Relaxed structures from a DFT study of Sb on Ge's site at the intrinsic stacking fault on (111) in Ge (Fd-3m)

They can include metastable forms, forms that only their symmetry keeps from distorting, and reference structures, such as a clean host or a free molecule. Many lattices were held, and may come from another functional. Learned potentials proposed many of the starting structures, and made any amorphous part.

A periodic cell with the fault and a point defect at one site (191 Ge and 1 Sb atoms), relaxed in r2SCAN:
192
Lattice="12.0491 -6.9566 0 0 13.9131 0 0 0 26.2725" pbc="T T T"
Ge 6.022 -3.475 2.444
Ge 8.033 0.001 2.445
Ge 6.029 3.481 2.444
Ge 0 6.952 2.444
Ge 4.017 6.957 2.445
Ge 10.031 -3.473 2.451
Ge 4.026 0.008 2.451
Ge 2.019 3.483 2.451
Ge 10.044 3.467 2.451
Ge 8.024 6.964 2.451
Ge 2.007 10.424 2.451
Ge 0.001 0 2.618
Ge 8.027 -4.633 3.272
Ge 2.045 -1.179 3.292
Ge 6.03 -1.16 3.27
Ge 10.04 -1.155 3.27
Ge 4.024 2.324 3.272
Ge 8.03 2.317 3.27
Ge 0.001 2.359 3.292
Ge 2.009 5.802 3.27
Ge 6.021 5.796 3.27
Ge 10.007 5.778 3.292
Ge 0.001 9.268 3.272
Ge 4.021 9.273 3.27
Ge 8.031 -4.635 5.731
Ge 2.017 -1.163 5.749
Ge 6.026 -1.158 5.73
Ge 10.041 -1.158 5.73
Ge 0.001 2.329 5.749
Ge 4.02 2.321 5.731
Ge 8.033 2.319 5.73
Ge 2.009 5.799 5.73
Ge 6.025 5.798 5.729
Ge 10.034 5.793 5.749
Ge 0.001 9.273 5.731
Ge 4.017 9.276 5.73
Ge 10.039 -5.794 6.549
Ge 8.034 -2.316 6.547
Ge 2.012 1.162 6.55
Ge 6.026 1.16 6.548
Ge 10.04 1.16 6.548
Ge 4.017 4.64 6.548
Ge 2.01 8.117 6.548
Ge 6.024 8.116 6.547
Ge 0.001 11.592 6.549
Ge 4.026 -2.323 6.557
Ge 0.001 4.648 6.557
Ge 8.025 4.634 6.556
Ge 10.041 -5.795 9.006
Ge 4.019 -2.319 9.012
Ge 8.033 -2.317 9.005
Ge 2.009 1.161 9.007
Ge 6.025 1.161 9.005
Ge 10.041 1.16 9.005
Ge 0 4.642 9.011
Ge 4.017 4.639 9.005
Ge 8.03 4.637 9.011
Ge 2.009 8.117 9.005
Ge 6.024 8.117 9.005
Ge 0 11.594 9.006
Ge 6.027 -3.478 9.826
Ge 10.04 -3.476 9.823
Ge 0 0.001 9.822
Ge 4.018 0.002 9.824
Ge 8.033 0.001 9.824
Ge 2.009 3.48 9.824
Ge 6.022 3.478 9.826
Ge 10.041 3.479 9.824
Ge 0 6.961 9.827
Ge 4.017 6.958 9.824
Ge 8.032 6.958 9.823
Ge 2.009 10.435 9.824
Ge 6.025 -3.478 12.299
Ge 10.04 -3.477 12.297
Ge 0 0.001 12.297
Ge 4.016 0.002 12.298
Ge 8.032 0.002 12.298
Ge 2.008 3.479 12.298
Ge 6.023 3.479 12.3
Ge 10.041 3.479 12.297
Ge -0.001 6.959 12.3
Ge 4.016 6.958 12.298
Ge 8.032 6.958 12.297
Ge 2.008 10.436 12.298
Ge 10.041 -5.796 13.117
Ge 4.016 -2.317 13.116
Ge 8.033 -2.317 13.118
Ge 2.007 1.161 13.118
Ge 6.024 1.16 13.119
Ge 10.04 1.161 13.119
Ge -0.001 4.638 13.116
Ge 4.015 4.639 13.119
Ge 8.033 4.639 13.115
Ge 2.008 8.117 13.119
Ge 6.024 8.117 13.118
Ge 0 11.596 13.118
Ge 10.04 -5.796 15.591
Ge 4.015 -2.317 15.589
Ge 8.032 -2.317 15.592
Ge 2.007 1.161 15.592
Ge 6.024 1.16 15.593
Ge 10.039 1.16 15.592
Ge -0.001 4.638 15.589
Ge 4.015 4.639 15.593
Ge 8.033 4.639 15.589
Ge 2.008 8.117 15.593
Ge 6.023 8.117 15.592
Ge -0.001 11.595 15.592
Ge 6.022 -3.477 16.406
Ge 10.04 -3.477 16.409
Ge -0.001 0.001 16.41
Ge 4.015 0 16.409
Ge 8.032 0.001 16.41
Ge 2.007 3.479 16.409
Ge 6.025 3.48 16.406
Ge 10.04 3.48 16.409
Ge -0.001 6.956 16.406
Ge 4.016 6.958 16.411
Ge 8.032 6.957 16.408
Ge 2.008 10.436 16.409
Ge 6.02 -3.476 18.862
Ge 10.039 -3.477 18.865
Ge -0.001 0 18.867
Ge 4.017 0 18.866
Ge 8.032 0.001 18.867
Ge 12.048 -0.004 18.862
Ge 2.008 3.48 18.866
Ge 6.028 3.481 18.862
Ge 10.039 3.477 18.866
Ge 4.015 6.957 18.867
Ge 8.03 6.957 18.865
Ge 2.008 10.433 18.866
Ge 8.027 -4.635 19.673
Ge 2.009 -1.16 19.681
Ge 6.024 -1.159 19.684
Ge 10.039 -1.159 19.684
Ge -0.001 2.32 19.681
Ge 4.02 2.322 19.673
Ge 8.032 2.319 19.684
Ge 2.007 5.798 19.684
Ge 6.023 5.798 19.684
Ge 10.039 5.797 19.68
Ge -0.001 9.27 19.673
Ge 4.016 9.275 19.684
Ge 8.017 -4.629 22.129
Ge 2.019 -1.166 22.141
Ge 6.027 -1.158 22.143
Ge 10.038 -1.158 22.143
Ge 0 2.331 22.141
Ge 4.031 2.328 22.129
Ge 8.032 2.316 22.143
Ge 2.01 5.798 22.143
Ge 6.021 5.798 22.143
Ge 10.03 5.79 22.141
Ge 0 9.257 22.13
Ge 4.016 9.272 22.143
Ge 10.029 -5.791 22.922
Ge 2.019 1.165 22.923
Ge 0 11.582 22.923
Ge 4.024 -2.324 22.963
Ge 8.032 -2.317 22.966
Ge 6.026 1.159 22.966
Ge 10.038 1.159 22.966
Ge -0.001 4.646 22.963
Ge 4.015 4.64 22.966
Ge 8.025 4.634 22.963
Ge 2.01 8.115 22.966
Ge 6.023 8.115 22.966
Ge 9.9 -5.715 25.372
Ge 4.023 -2.323 25.421
Ge 8.018 -2.306 25.426
Ge 10.038 1.14 25.426
Ge 2.15 1.241 25.373
Ge 6.043 1.167 25.426
Ge 0 4.645 25.422
Ge 8.027 4.634 25.421
Ge 4.031 4.651 25.426
Ge 2.012 8.096 25.426
Ge 6.006 8.123 25.426
Ge 0.001 11.431 25.373
Ge 6.026 -3.479 26.257
Ge 10.031 -3.435 26.264
Sb 0.001 0 26.254
Ge 4.06 -0.013 26.264
Ge 8.033 0 26.258
Ge 10.009 3.448 26.263
Ge 2.018 3.522 26.264
Ge 6.024 3.479 26.257
Ge 7.99 6.944 26.264
Ge 0 6.957 26.257
Ge 4.017 6.957 26.258
Ge 2.042 10.404 26.264
